Relaxed structures from a DFT study of N on Se's site beside a vacancy of Se across the layer in free-standing monolayer 2H-MoSe2

They can include metastable forms and reference structures, such as a clean host or a free molecule. Learned potentials proposed many of the starting structures, and made any amorphous part.

A slab (Mo36NSe70, charge +2, net moment 1 μB), relaxed in r2SCAN+rVV10:
107
Lattice="19.822 0 0 -9.911 17.1663 0 0 0 19" pbc="T T F"
Se 3.26 1.922 7.83
Se 6.603 1.909 7.845
Se 13.219 1.912 7.842
Se 16.564 1.921 7.827
Se -1.644 4.73 7.833
Se 1.644 4.726 7.832
Se 4.959 4.769 7.843
Se 8.26 4.769 7.848
Se 11.562 4.766 7.846
Se 14.859 4.77 7.844
Se -3.301 7.625 7.841
Se 3.301 7.625 7.845
Se 6.609 7.63 7.848
Se 9.909 7.626 7.85
Se 13.213 7.633 7.848
Se 8.255 10.489 7.845
Se 11.567 10.487 7.846
Se 9.91 13.342 7.843
Se -6.61 13.354 7.838
Se 6.613 13.353 7.838
Se -8.288 16.24 7.831
Se 8.292 16.244 7.827
Se 9.909 1.904 7.854
Se -0.002 7.6 7.854
Se -4.957 10.487 7.852
Se -1.652 10.484 7.859
Se 1.654 10.482 7.857
Se 4.953 10.487 7.853
Se -0.002 13.349 7.86
Se -3.307 13.355 7.858
Se 3.308 13.357 7.856
Se -4.981 16.224 7.855
Se -1.659 16.218 7.856
Se 1.66 16.215 7.855
Se 4.98 16.225 7.856
Mo 0 0.03 9.48
Mo 3.258 0.03 9.504
Mo 6.59 0.008 9.51
Mo 9.913 -0.002 9.513
Mo 13.228 0.015 9.508
Mo 16.568 0.03 9.502
Mo -1.621 2.843 9.48
Mo 1.616 2.84 9.48
Mo 4.939 2.855 9.494
Mo 8.254 2.865 9.51
Mo 11.567 2.861 9.509
Mo 14.885 2.852 9.492
Mo -3.298 5.715 9.493
Mo 0.002 5.669 9.505
Mo 3.295 5.712 9.494
Mo 6.607 5.721 9.505
Mo 9.913 5.718 9.509
Mo 13.211 5.724 9.504
Mo -4.95 8.574 9.509
Mo -1.653 8.565 9.51
Mo 1.648 8.564 9.511
Mo 4.955 8.574 9.509
Mo 8.259 8.586 9.509
Mo 11.559 8.582 9.508
Mo -3.311 11.44 9.514
Mo 0.004 11.436 9.517
Mo 3.307 11.445 9.513
Mo 9.911 11.436 9.503
Mo -6.61 11.454 9.508
Mo 6.609 11.45 9.507
Mo -8.261 14.315 9.491
Mo -4.974 14.309 9.509
Mo -1.654 14.313 9.516
Mo 1.653 14.308 9.515
Mo 4.976 14.306 9.507
Mo 8.26 14.323 9.49
N -0.004 1.901 9.962
Se 14.869 4.763 11.149
Se 9.909 13.354 11.146
Se 3.237 1.938 11.161
Se 6.59 1.915 11.167
Se 9.91 1.908 11.168
Se 13.233 1.918 11.167
Se 16.586 1.936 11.162
Se -1.648 4.701 11.158
Se 1.647 4.697 11.16
Se 4.949 4.763 11.153
Se 8.256 4.77 11.169
Se 11.566 4.767 11.169
Se -3.301 7.609 11.169
Se -0.002 7.592 11.163
Se 3.301 7.611 11.167
Se 6.609 7.627 11.168
Se 9.909 7.627 11.168
Se 13.213 7.629 11.167
Se -4.962 10.486 11.169
Se -1.655 10.479 11.17
Se 1.657 10.477 11.171
Se 4.958 10.487 11.168
Se 8.259 10.493 11.168
Se 11.563 10.491 11.167
Se -0.001 13.349 11.173
Se -6.624 13.363 11.169
Se -3.313 13.356 11.169
Se 3.315 13.359 11.169
Se 6.626 13.362 11.167
Se -8.315 16.249 11.159
Se -4.988 16.227 11.16
Se -1.662 16.223 11.172
Se 1.665 16.22 11.171
Se 4.987 16.229 11.155
Se 8.317 16.253 11.161

A slab (Mo36NSe70, charge +2, net moment 3 μB), relaxed in r2SCAN+rVV10:
107
Lattice="19.822 0 0 -9.911 17.1663 0 0 0 19" pbc="T T F"
Se 3.291 1.905 7.802
Se 6.612 1.908 7.833
Se 9.91 1.901 7.834
Se 13.209 1.908 7.833
Se 16.529 1.905 7.801
Se 4.96 4.762 7.836
Se 8.259 4.77 7.831
Se 11.562 4.77 7.831
Se 14.861 4.762 7.836
Se -3.304 7.61 7.839
Se -0.001 7.611 7.836
Se 3.303 7.611 7.838
Se 6.609 7.633 7.833
Se 9.91 7.631 7.831
Se 13.212 7.633 7.833
Se -4.96 10.488 7.835
Se -1.657 10.479 7.84
Se 1.656 10.479 7.839
Se 4.959 10.488 7.835
Se 8.257 10.497 7.83
Se 11.564 10.497 7.831
Se -0.001 13.344 7.838
Se -6.619 13.365 7.828
Se -3.309 13.352 7.839
Se 3.307 13.352 7.839
Se 6.617 13.365 7.828
Se 9.91 13.361 7.835
Se -4.975 16.217 7.844
Se -1.659 16.212 7.836
Se 1.657 16.212 7.836
Se 4.974 16.217 7.845
Se -8.3 16.272 7.839
Se 8.298 16.272 7.838
Se -1.644 4.695 7.857
Se 1.643 4.696 7.857
Mo 3.279 0.034 9.499
Mo 6.6 0.004 9.496
Mo 13.221 0.004 9.496
Mo 16.542 0.034 9.499
Mo -0.002 0.089 9.49
Mo 1.714 2.796 9.522
Mo 18.105 2.795 9.523
Mo 4.956 2.855 9.49
Mo 8.263 2.863 9.493
Mo 11.558 2.863 9.493
Mo 14.865 2.855 9.49
Mo 0 5.71 9.503
Mo 3.305 5.701 9.498
Mo 6.608 5.723 9.492
Mo 9.911 5.722 9.492
Mo 13.213 5.723 9.493
Mo 16.516 5.701 9.499
Mo -1.651 8.563 9.498
Mo 1.65 8.563 9.497
Mo 4.955 8.577 9.495
Mo 8.262 8.589 9.491
Mo 11.559 8.589 9.491
Mo 14.866 8.577 9.495
Mo -3.312 11.44 9.495
Mo 0 11.433 9.496
Mo 3.31 11.44 9.495
Mo 9.911 11.446 9.489
Mo -6.611 11.458 9.492
Mo 6.61 11.457 9.492
Mo -8.262 14.332 9.487
Mo -4.971 14.304 9.496
Mo -1.652 14.306 9.496
Mo 1.65 14.305 9.496
Mo 4.97 14.304 9.496
Mo 8.261 14.332 9.487
Mo -0.001 17.16 9.495
N -0.001 2.005 9.918
Se 9.91 13.362 11.139
Se -4.973 16.217 11.15
Se 4.972 16.217 11.15
Se -8.312 16.268 11.146
Se 8.31 16.267 11.146
Se 3.301 1.916 11.198
Se 6.612 1.91 11.154
Se 9.91 1.903 11.153
Se 13.209 1.91 11.154
Se 16.519 1.916 11.199
Se -1.632 4.731 11.169
Se 1.632 4.731 11.169
Se 4.963 4.762 11.153
Se 8.26 4.771 11.153
Se 11.561 4.771 11.153
Se 14.857 4.762 11.153
Se -3.306 7.612 11.156
Se 0 7.615 11.161
Se 3.305 7.612 11.156
Se 6.612 7.633 11.152
Se 9.91 7.631 11.151
Se 13.209 7.633 11.152
Se -4.963 10.489 11.153
Se -1.658 10.48 11.152
Se 1.657 10.48 11.152
Se 4.961 10.489 11.153
Se 8.259 10.498 11.151
Se 11.562 10.498 11.151
Se -0.001 13.344 11.154
Se -6.625 13.365 11.157
Se -3.309 13.352 11.152
Se 3.308 13.352 11.152
Se 6.624 13.365 11.156
Se -1.658 16.213 11.155
Se 1.657 16.213 11.155

A slab (Mo36NSe70, charge +1), relaxed in r2SCAN+rVV10:
107
Lattice="19.822 0 0 -9.911 17.1663 0 0 0 19" pbc="T T F"
Se 3.261 1.92 7.835
Se 6.603 1.908 7.841
Se 13.219 1.908 7.841
Se 16.561 1.92 7.835
Se -1.643 4.724 7.835
Se 1.642 4.724 7.835
Se 4.96 4.771 7.843
Se 8.261 4.767 7.842
Se 11.561 4.767 7.842
Se 14.861 4.771 7.843
Se -3.303 7.624 7.84
Se 3.302 7.624 7.84
Se 6.607 7.631 7.842
Se 9.911 7.629 7.845
Se 13.214 7.631 7.842
Se 8.257 10.488 7.842
Se 11.564 10.488 7.842
Se 9.911 13.345 7.843
Se -6.611 13.354 7.841
Se 6.611 13.354 7.841
Se -8.292 16.242 7.835
Se 8.292 16.242 7.836
Se 9.911 1.907 7.851
Se 0 7.599 7.855
Se -4.956 10.49 7.85
Se -1.652 10.482 7.854
Se 1.651 10.482 7.854
Se 4.955 10.49 7.85
Se -3.31 13.355 7.854
Se 0 13.351 7.858
Se 3.31 13.355 7.854
Se -4.981 16.227 7.856
Se -1.659 16.215 7.854
Se 1.658 16.215 7.854
Se 4.981 16.227 7.857
Mo 0 0.037 9.486
Mo 3.256 0.027 9.506
Mo 6.594 0.011 9.506
Mo 9.911 0.002 9.509
Mo 13.228 0.011 9.507
Mo 16.565 0.027 9.506
Mo -1.617 2.84 9.485
Mo 1.618 2.841 9.485
Mo 4.943 2.856 9.492
Mo 8.251 2.863 9.504
Mo 11.57 2.863 9.504
Mo 14.879 2.856 9.492
Mo -3.295 5.713 9.491
Mo 0 5.667 9.505
Mo 3.294 5.713 9.491
Mo 6.611 5.724 9.499
Mo 9.911 5.719 9.502
Mo 13.21 5.724 9.499
Mo -1.655 8.565 9.506
Mo 1.655 8.565 9.506
Mo 4.953 8.574 9.503
Mo 8.257 8.583 9.502
Mo 11.564 8.583 9.502
Mo 14.868 8.574 9.503
Mo -3.306 11.442 9.508
Mo 0 11.436 9.511
Mo 3.306 11.442 9.509
Mo 6.613 11.449 9.504
Mo 9.911 11.439 9.5
Mo 13.209 11.449 9.504
Mo -8.262 14.317 9.492
Mo -4.973 14.31 9.506
Mo -1.658 14.308 9.511
Mo 1.658 14.308 9.511
Mo 4.972 14.31 9.507
Mo 8.261 14.317 9.492
N 0 1.906 9.976
Se 4.954 4.767 11.146
Se 14.868 4.767 11.146
Se 9.911 13.352 11.146
Se 3.243 1.937 11.161
Se 6.593 1.915 11.163
Se 9.911 1.911 11.161
Se 13.23 1.916 11.163
Se 16.579 1.938 11.161
Se -1.649 4.7 11.159
Se 1.648 4.701 11.16
Se 8.258 4.769 11.161
Se 11.563 4.769 11.161
Se -3.304 7.611 11.163
Se 0 7.596 11.156
Se 3.303 7.612 11.163
Se 6.608 7.628 11.161
Se 9.911 7.629 11.159
Se 13.213 7.627 11.161
Se -4.96 10.487 11.161
Se -1.654 10.478 11.164
Se 1.654 10.478 11.164
Se 4.959 10.487 11.161
Se 8.26 10.489 11.161
Se 11.561 10.489 11.161
Se -6.622 13.359 11.164
Se -3.315 13.354 11.164
Se 0 13.351 11.165
Se 3.314 13.355 11.165
Se 6.622 13.359 11.164
Se -8.315 16.248 11.161
Se -4.984 16.228 11.156
Se -1.661 16.219 11.165
Se 1.66 16.219 11.165
Se 4.984 16.228 11.157
Se 8.315 16.248 11.161

A slab (Mo36NSe70, charge +1, net moment 2 μB), relaxed in r2SCAN+rVV10:
107
Lattice="19.822 0 0 -9.911 17.1663 0 0 0 19" pbc="T T F"
Se 3.233 1.913 7.839
Se 6.592 1.908 7.832
Se 9.909 1.91 7.837
Se 13.23 1.918 7.841
Se 1.622 4.703 7.839
Se -1.645 4.761 7.807
Se 4.946 4.762 7.835
Se 8.255 4.766 7.832
Se 11.56 4.767 7.834
Se 14.866 4.774 7.839
Se -3.306 7.633 7.833
Se 0.002 7.61 7.845
Se 3.297 7.615 7.832
Se 6.603 7.626 7.831
Se 9.907 7.626 7.833
Se 13.211 7.63 7.833
Se -4.954 10.491 7.835
Se -1.649 10.487 7.839
Se 1.655 10.485 7.84
Se 4.957 10.487 7.837
Se 8.257 10.487 7.834
Se 11.563 10.486 7.833
Se -6.605 13.347 7.833
Se 9.917 13.347 7.838
Se -3.304 13.355 7.839
Se 0.004 13.353 7.84
Se 3.315 13.355 7.841
Se 6.625 13.358 7.84
Se -8.262 16.221 7.806
Se -4.97 16.223 7.845
Se -1.655 16.217 7.84
Se 1.661 16.22 7.841
Se 4.97 16.221 7.842
Se 16.586 1.935 7.858
Se 8.318 16.257 7.857
Mo 3.266 0.006 9.498
Mo 6.598 0.008 9.495
Mo 9.912 0.005 9.495
Mo 13.23 0.011 9.498
Mo 16.532 0.007 9.504
Mo 1.571 2.814 9.489
Mo -1.628 2.946 9.524
Mo 4.931 2.851 9.486
Mo 8.247 2.861 9.492
Mo 11.565 2.863 9.495
Mo 14.887 2.87 9.5
Mo -3.304 5.727 9.49
Mo -0.013 5.685 9.498
Mo 3.283 5.705 9.486
Mo 6.602 5.718 9.489
Mo 9.906 5.72 9.491
Mo 13.211 5.724 9.493
Mo -1.653 8.576 9.496
Mo 1.655 8.57 9.495
Mo 4.95 8.572 9.492
Mo 8.255 8.579 9.491
Mo 11.559 8.58 9.492
Mo 14.864 8.583 9.493
Mo -3.303 11.444 9.495
Mo 0.003 11.442 9.496
Mo 3.309 11.442 9.495
Mo 6.611 11.444 9.494
Mo 9.912 11.439 9.492
Mo 13.214 11.442 9.493
Mo -8.254 14.302 9.49
Mo -4.962 14.307 9.495
Mo -1.652 14.308 9.496
Mo 1.66 14.309 9.496
Mo 4.974 14.312 9.498
Mo 8.278 14.317 9.499
Mo -9.826 17.145 9.523
N -0.087 1.857 9.923
Se 3.231 1.925 11.143
Se 1.632 4.695 11.143
Se 4.945 4.762 11.139
Se 8.253 4.767 11.149
Se 0.001 7.612 11.149
Se 6.604 7.623 11.149
Se 9.906 7.626 11.15
Se 9.919 13.344 11.15
Se -4.969 16.221 11.149
Se 6.589 1.913 11.152
Se 9.907 1.912 11.151
Se 13.226 1.919 11.155
Se 16.561 1.908 11.17
Se -1.66 4.766 11.194
Se 11.558 4.77 11.152
Se 14.864 4.778 11.151
Se -3.308 7.633 11.154
Se 3.3 7.609 11.152
Se 13.21 7.631 11.151
Se -4.956 10.49 11.151
Se -1.65 10.488 11.152
Se 1.656 10.484 11.151
Se 4.958 10.484 11.15
Se 8.258 10.485 11.151
Se 11.563 10.485 11.151
Se -6.606 13.346 11.153
Se -3.305 13.354 11.152
Se 0.004 13.353 11.152
Se 3.314 13.353 11.151
Se 6.624 13.355 11.154
Se -8.266 16.207 11.193
Se -1.655 16.218 11.152
Se 1.659 16.22 11.151
Se 4.966 16.218 11.157
Se 8.283 16.248 11.17

A slab (Mo36NSe70, net moment 1 μB), relaxed in r2SCAN+rVV10:
107
Lattice="19.822 0 0 -9.911 17.1663 0 0 0 19" pbc="T T F"
Se 3.273 1.91 7.822
Se 6.604 1.905 7.836
Se 9.91 1.905 7.843
Se 13.217 1.907 7.835
Se 16.549 1.915 7.823
Se -1.646 4.704 7.837
Se 1.643 4.698 7.838
Se 4.953 4.762 7.843
Se 8.259 4.764 7.837
Se 11.563 4.765 7.837
Se 14.87 4.763 7.846
Se -3.301 7.615 7.836
Se 0 7.6 7.843
Se 3.3 7.614 7.833
Se 6.605 7.627 7.833
Se 9.911 7.628 7.835
Se 13.217 7.627 7.835
Se -4.955 10.49 7.838
Se -1.652 10.481 7.839
Se 1.651 10.481 7.838
Se 4.956 10.489 7.836
Se 8.258 10.491 7.827
Se 11.565 10.492 7.828
Se -6.61 13.363 7.827
Se -3.307 13.354 7.84
Se -0.001 13.35 7.843
Se 3.307 13.354 7.837
Se 6.612 13.363 7.824
Se 9.912 13.358 7.823
Se -4.972 16.224 7.846
Se -1.656 16.213 7.844
Se 1.656 16.214 7.842
Se 4.973 16.225 7.843
Se -8.287 16.265 7.821
Se 8.294 16.267 7.822
Mo 3.275 0.023 9.497
Mo 6.6 0.005 9.499
Mo 13.221 0.006 9.497
Mo 16.549 0.023 9.494
Mo 0.005 0.093 9.462
Mo 1.655 2.821 9.509
Mo 4.951 2.848 9.491
Mo 14.869 2.848 9.493
Mo 18.154 2.836 9.518
Mo 8.254 2.859 9.497
Mo 11.567 2.859 9.497
Mo -3.292 5.711 9.495
Mo 0 5.679 9.495
Mo 3.291 5.707 9.492
Mo 6.609 5.721 9.492
Mo 9.911 5.719 9.493
Mo 13.213 5.721 9.494
Mo -4.953 8.578 9.493
Mo -1.654 8.569 9.494
Mo 1.654 8.568 9.493
Mo 4.952 8.576 9.49
Mo 8.257 8.586 9.488
Mo 11.565 8.586 9.489
Mo -3.304 11.443 9.494
Mo 0 11.437 9.495
Mo 3.305 11.443 9.492
Mo 9.911 11.448 9.481
Mo -6.613 11.455 9.488
Mo 6.613 11.454 9.485
Mo -8.264 14.329 9.473
Mo -4.966 14.31 9.493
Mo -1.655 14.305 9.498
Mo 1.656 14.305 9.497
Mo 4.967 14.31 9.49
Mo 8.266 14.329 9.472
Mo 0 17.164 9.499
N -0.008 1.951 9.993
Se 4.952 4.764 11.142
Se 14.869 4.764 11.144
Se 0.001 7.602 11.144
Se 6.607 7.63 11.148
Se 9.91 7.633 11.145
Se 13.214 7.631 11.149
Se -4.961 10.492 11.146
Se -1.653 10.481 11.149
Se 1.654 10.48 11.148
Se 4.961 10.491 11.143
Se 8.261 10.497 11.142
Se 11.56 10.497 11.143
Se -6.626 13.368 11.145
Se 3.314 13.352 11.148
Se 6.626 13.368 11.142
Se 9.911 13.365 11.125
Se -4.976 16.221 11.149
Se 4.977 16.22 11.145
Se -8.32 16.265 11.135
Se 8.319 16.266 11.132
Se 3.272 1.921 11.173
Se 6.601 1.908 11.158
Se 9.91 1.907 11.153
Se 13.219 1.907 11.158
Se 16.543 1.916 11.179
Se -1.635 4.732 11.175
Se 1.634 4.723 11.167
Se 8.258 4.768 11.152
Se 11.563 4.768 11.153
Se -3.302 7.617 11.153
Se 3.302 7.614 11.15
Se 0.001 13.347 11.151
Se -3.312 13.352 11.151
Se -1.657 16.213 11.155
Se 1.658 16.212 11.154

A slab (Mo36NSe70, net moment 3 μB), relaxed in r2SCAN+rVV10:
107
Lattice="19.822 0 0 -9.911 17.1663 0 0 0 19" pbc="T T F"
Se 3.273 1.907 7.813
Se 6.604 1.907 7.827
Se 9.91 1.907 7.827
Se 13.217 1.909 7.825
Se 16.55 1.913 7.809
Se -1.636 4.704 7.836
Se 4.949 4.761 7.839
Se 8.255 4.771 7.829
Se 11.559 4.772 7.826
Se 14.865 4.766 7.833
Se -3.303 7.612 7.833
Se -0.001 7.61 7.84
Se 3.3 7.607 7.839
Se 6.604 7.632 7.833
Se 9.908 7.637 7.831
Se 13.212 7.634 7.829
Se -4.957 10.489 7.833
Se -1.652 10.478 7.834
Se 1.654 10.477 7.836
Se 4.956 10.489 7.837
Se 8.259 10.502 7.836
Se 11.559 10.502 7.834
Se -3.306 13.348 7.832
Se 0.002 13.343 7.832
Se 3.309 13.349 7.835
Se -6.613 13.361 7.835
Se 6.617 13.366 7.838
Se -4.964 16.216 7.839
Se -1.653 16.209 7.828
Se 1.655 16.21 7.828
Se 4.965 16.219 7.839
Se -8.286 16.258 7.834
Se 8.299 16.268 7.846
Se 1.63 4.693 7.852
Se 9.911 13.378 7.851
Mo 0.023 0.001 9.539
Mo 3.296 0.021 9.494
Mo 6.609 0.001 9.487
Mo 13.215 0.004 9.486
Mo 16.523 0.029 9.494
Mo 1.691 2.805 9.532
Mo 18.137 2.827 9.52
Mo 4.956 2.855 9.489
Mo 8.258 2.861 9.484
Mo 11.564 2.862 9.482
Mo 14.868 2.86 9.484
Mo -0.008 5.703 9.5
Mo 3.292 5.7 9.498
Mo 6.605 5.723 9.489
Mo 9.909 5.726 9.485
Mo 13.211 5.725 9.485
Mo 16.523 5.703 9.491
Mo -4.954 8.578 9.488
Mo -1.655 8.567 9.492
Mo 1.651 8.566 9.495
Mo 4.951 8.577 9.492
Mo 8.256 8.589 9.49
Mo 11.561 8.589 9.488
Mo -6.608 11.45 9.491
Mo -3.303 11.439 9.489
Mo 0 11.434 9.489
Mo 3.303 11.44 9.491
Mo 6.607 11.452 9.494
Mo 9.91 11.456 9.494
Mo -8.248 14.325 9.5
Mo -4.957 14.303 9.491
Mo -1.651 14.301 9.486
Mo 1.653 14.302 9.487
Mo 4.961 14.308 9.493
Mo 8.252 14.332 9.502
Mo 0.001 17.164 9.483
N -0.012 1.953 9.879
Se 6.612 1.906 11.145
Se 9.912 1.907 11.139
Se 13.214 1.911 11.143
Se 4.958 4.761 11.146
Se 8.259 4.769 11.142
Se 11.559 4.769 11.141
Se 14.859 4.765 11.141
Se -3.307 7.613 11.148
Se 6.607 7.63 11.147
Se 9.909 7.633 11.143
Se 13.212 7.631 11.144
Se -4.956 10.487 11.145
Se -1.653 10.481 11.146
Se 1.652 10.481 11.147
Se 4.955 10.489 11.148
Se 8.258 10.497 11.149
Se 11.562 10.496 11.147
Se -3.302 13.348 11.145
Se 0.001 13.346 11.143
Se 3.304 13.351 11.146
Se 9.912 13.369 11.148
Se -4.956 16.217 11.143
Se -1.65 16.21 11.142
Se 1.652 16.212 11.142
Se 4.958 16.222 11.144
Se 3.306 1.899 11.191
Se 16.523 1.91 11.185
Se -1.639 4.732 11.174
Se 1.625 4.729 11.171
Se -0.004 7.615 11.151
Se 3.302 7.612 11.152
Se -6.604 13.355 11.153
Se 6.609 13.36 11.155
Se -8.253 16.241 11.182
Se 8.262 16.256 11.174

A slab (Mo36NSe70, charge +1), relaxed in HSE06:
107
Lattice="19.6876 0 0 -9.8438 17.05 0 0 0 19" pbc="T T F"
Se 3.244 1.907 7.843
Se 13.129 1.896 7.848
Se 16.445 1.908 7.84
Se -1.634 4.696 7.842
Se 1.633 4.695 7.843
Se -3.28 7.574 7.849
Se 3.28 7.573 7.85
Se -6.565 13.264 7.849
Se 6.565 13.264 7.848
Se -8.233 16.129 7.843
Se 8.234 16.129 7.842
Se 6.559 1.896 7.85
Se 9.844 1.895 7.859
Se 4.928 4.74 7.853
Se 8.205 4.736 7.851
Se 11.482 4.736 7.85
Se 14.759 4.74 7.851
Se 0 7.548 7.865
Se 6.563 7.58 7.851
Se 9.844 7.578 7.854
Se 13.124 7.58 7.851
Se -4.922 10.419 7.859
Se -1.64 10.412 7.863
Se 1.64 10.412 7.862
Se 4.922 10.419 7.859
Se 8.201 10.418 7.851
Se 11.486 10.418 7.851
Se -3.287 13.265 7.863
Se 0 13.261 7.867
Se 3.287 13.265 7.862
Se 9.843 13.254 7.852
Se -4.947 16.117 7.866
Se -1.647 16.106 7.863
Se 1.647 16.106 7.862
Se 4.947 16.117 7.864
Mo 0.001 0.036 9.489
Mo 3.235 0.027 9.508
Mo 6.55 0.011 9.509
Mo 9.844 0.002 9.51
Mo 13.138 0.012 9.507
Mo 16.453 0.028 9.506
Mo -1.609 2.822 9.486
Mo 1.61 2.821 9.489
Mo 4.911 2.838 9.495
Mo 8.196 2.844 9.506
Mo 11.492 2.844 9.505
Mo 14.777 2.838 9.493
Mo 0 5.628 9.507
Mo -3.273 5.675 9.494
Mo 3.272 5.675 9.495
Mo 6.567 5.686 9.502
Mo 9.844 5.682 9.504
Mo 13.12 5.686 9.501
Mo -1.644 8.507 9.508
Mo 1.644 8.508 9.508
Mo 4.92 8.517 9.505
Mo 8.201 8.526 9.504
Mo 11.486 8.526 9.504
Mo 14.767 8.517 9.505
Mo -3.283 11.365 9.511
Mo 0 11.359 9.513
Mo 3.283 11.365 9.51
Mo 6.568 11.372 9.505
Mo 9.844 11.361 9.501
Mo 13.119 11.372 9.505
Mo -8.205 14.219 9.494
Mo -4.938 14.214 9.509
Mo -1.647 14.212 9.513
Mo 1.647 14.212 9.513
Mo 4.938 14.214 9.508
Mo 8.205 14.22 9.493
N 0 1.893 9.969
Se 4.922 4.736 11.142
Se 14.765 4.735 11.14
Se 9.843 13.261 11.14
Se 4.95 16.12 11.149
Se 3.226 1.926 11.157
Se 6.55 1.903 11.159
Se 9.844 1.9 11.155
Se 13.139 1.903 11.157
Se 16.463 1.926 11.153
Se -1.641 4.67 11.154
Se 1.64 4.67 11.156
Se 8.204 4.738 11.156
Se 11.485 4.738 11.156
Se 0 7.545 11.151
Se -3.282 7.562 11.158
Se 3.282 7.562 11.159
Se 6.564 7.577 11.156
Se 9.844 7.578 11.153
Se 13.123 7.577 11.156
Se -4.926 10.417 11.156
Se -1.643 10.408 11.16
Se 1.643 10.408 11.16
Se 4.926 10.417 11.156
Se 8.204 10.419 11.156
Se 11.483 10.419 11.156
Se -6.577 13.268 11.159
Se -3.291 13.264 11.16
Se 0 13.261 11.16
Se 3.292 13.265 11.159
Se 6.576 13.268 11.158
Se -8.259 16.134 11.156
Se -4.949 16.118 11.151
Se -1.648 16.11 11.16
Se 1.649 16.11 11.159
Se 8.257 16.135 11.155

A slab (Mo36NSe70, net moment 1 μB), relaxed in HSE06:
107
Lattice="19.6876 0 0 -9.8438 17.05 0 0 0 19" pbc="T T F"
Se 3.254 1.898 7.83
Se 6.56 1.892 7.84
Se 9.844 1.892 7.846
Se 13.127 1.893 7.84
Se 16.433 1.899 7.831
Se -1.635 4.672 7.846
Se 1.635 4.67 7.846
Se 4.92 4.73 7.849
Se 8.203 4.733 7.84
Se 11.485 4.733 7.841
Se -3.278 7.562 7.841
Se 0 7.551 7.848
Se 3.279 7.562 7.84
Se 6.561 7.575 7.838
Se 9.844 7.576 7.839
Se 13.128 7.575 7.838
Se -4.922 10.419 7.841
Se -1.641 10.411 7.842
Se 1.641 10.411 7.842
Se 4.923 10.419 7.841
Se 8.202 10.421 7.832
Se 11.486 10.421 7.832
Se -6.568 13.273 7.832
Se -3.285 13.264 7.843
Se 0 13.259 7.846
Se 3.286 13.263 7.842
Se 6.568 13.273 7.831
Se 9.844 13.267 7.829
Se -4.939 16.114 7.85
Se -1.645 16.103 7.846
Se 1.645 16.104 7.846
Se 4.939 16.114 7.849
Se -8.234 16.156 7.831
Se 8.236 16.155 7.831
Se 14.769 4.729 7.851
Mo 3.252 0.02 9.495
Mo 6.557 0.005 9.495
Mo 13.131 0.005 9.495
Mo 16.436 0.019 9.494
Mo 0.001 0.099 9.466
Mo 1.649 2.807 9.517
Mo 4.921 2.829 9.49
Mo 8.199 2.839 9.493
Mo 11.488 2.839 9.493
Mo 14.766 2.829 9.491
Mo 18.034 2.811 9.52
Mo 0.001 5.647 9.496
Mo -3.27 5.671 9.495
Mo 3.271 5.669 9.493
Mo 6.566 5.683 9.49
Mo 9.844 5.681 9.49
Mo 13.123 5.683 9.491
Mo -4.92 8.519 9.489
Mo -1.642 8.512 9.492
Mo 1.643 8.512 9.491
Mo 4.92 8.519 9.489
Mo 8.202 8.528 9.486
Mo 11.486 8.528 9.486
Mo -6.569 11.377 9.485
Mo -3.282 11.366 9.49
Mo 0 11.36 9.491
Mo 3.283 11.366 9.489
Mo 6.569 11.377 9.484
Mo 9.844 11.369 9.479
Mo -8.211 14.232 9.473
Mo -4.933 14.213 9.49
Mo -1.644 14.208 9.494
Mo 1.645 14.208 9.493
Mo 4.933 14.213 9.489
Mo 8.211 14.232 9.473
Mo 0 17.048 9.495
N -0.002 1.948 10.011
Se 6.56 1.894 11.148
Se 9.844 1.894 11.142
Se 13.127 1.894 11.148
Se 4.922 4.732 11.134
Se 8.204 4.736 11.141
Se 11.484 4.736 11.142
Se 14.766 4.732 11.135
Se -3.28 7.566 11.143
Se 0.001 7.555 11.136
Se 3.28 7.565 11.142
Se 6.564 7.579 11.138
Se 9.844 7.581 11.135
Se 13.125 7.579 11.139
Se -4.927 10.421 11.134
Se -1.642 10.411 11.139
Se 1.643 10.411 11.138
Se 4.928 10.421 11.134
Se 8.206 10.425 11.133
Se 11.482 10.425 11.133
Se -6.581 13.277 11.135
Se -3.289 13.262 11.14
Se 0 13.257 11.14
Se 3.29 13.261 11.139
Se 6.581 13.276 11.134
Se 9.844 13.271 11.119
Se -4.94 16.11 11.138
Se -1.645 16.102 11.144
Se 1.645 16.102 11.144
Se 4.941 16.109 11.137
Se -8.264 16.153 11.127
Se 8.264 16.153 11.127
Se 3.26 1.907 11.168
Se 16.426 1.904 11.171
Se -1.624 4.705 11.167
Se 1.625 4.702 11.164
